Computed properties of NaCu2VS4 (P-42m)

This crystal was built from NaCu2VSe4 (P-42m; itself a constructed crystal) by replacing Se by S.

Method
We optimised the atoms and lattice with plane-wave HSE06 in VASP, keeping the symmetry. For comparison we relaxed it with r2SCAN (VASP) and the machine-learned potential MACE-MPA-0.

Computing times, on virtual CPUs of a shared Intel Xeon server
Method | k-points | One run
HSE06 (VASP) | 3×3×3 | 5.9 min on 8 CPUs
r2SCAN (VASP) | 4×4×3 | 4.6 min on 1 CPU
SCAN (VASP) | 4×4×3 | 2.6 min on 4 CPUs
PBE0 (VASP) | 3×3×2 | 5.7 min on 2 CPUs
MACE-MPA-0 | n/a | under 1 s on 1 CPU
One run is the wall time to compute the 8-atom cell from scratch, at fixed geometry with those k-points, plus any analysis of its bands, orbitals and charges, which differs between methods. Semilocal runs correct the energies, forces and stresses of HSE06 (VASP) for a coarse k-mesh, and a single run's time leaves them out.

The formation energy's elemental references include the S8 molecule. The HSE06 k-mesh is coarse, which can put its gap about 0.05 eV off.

Structure
The crystal is tetragonal (P-42m). Its primitive cell in JSON:
{"lattice_angstrom": [[5.4394, 0.0, 0.0], [0.0, 5.4394, 0.0], [0.0, 0.0, 6.8612]], "species": ["Na", "V", "Cu", "Cu", "S", "S", "S", "S"], "fractional": [[0.0, 0.0, 0.0], [0.0, 0.0, 0.5], [0.5, 0.0, 0.5], [0.0, 0.5, 0.5], [0.2294, 0.2294, 0.3164], [0.2294, 0.7706, 0.6836], [0.7706, 0.7706, 0.3164], [0.7706, 0.2294, 0.6836]]}

Properties
Band gap (eV): HSE06 gives 1.98, r2SCAN gives 1.11
Formation energy (eV/atom): HSE06 gives −0.858, r2SCAN gives −0.892, MACE-MPA-0 gives −0.743
Volume per atom (Å³): HSE06 gives 25.38, r2SCAN gives 24.60, MACE-MPA-0 gives 25.49
Harmonic-mean electron mass (m_e): r2SCAN gives 2.924

In HSE06 the gap is indirect; the conduction edge is mainly V d. PBE0 typically makes a semiconductor's gap 0.5 eV too wide. The hybrid PBE0 in the program VASP disagrees on the band gap, giving 2.76 eV.

Stability
At 0 K, MACE-MPA-0 finds almost no stiffness against one strain.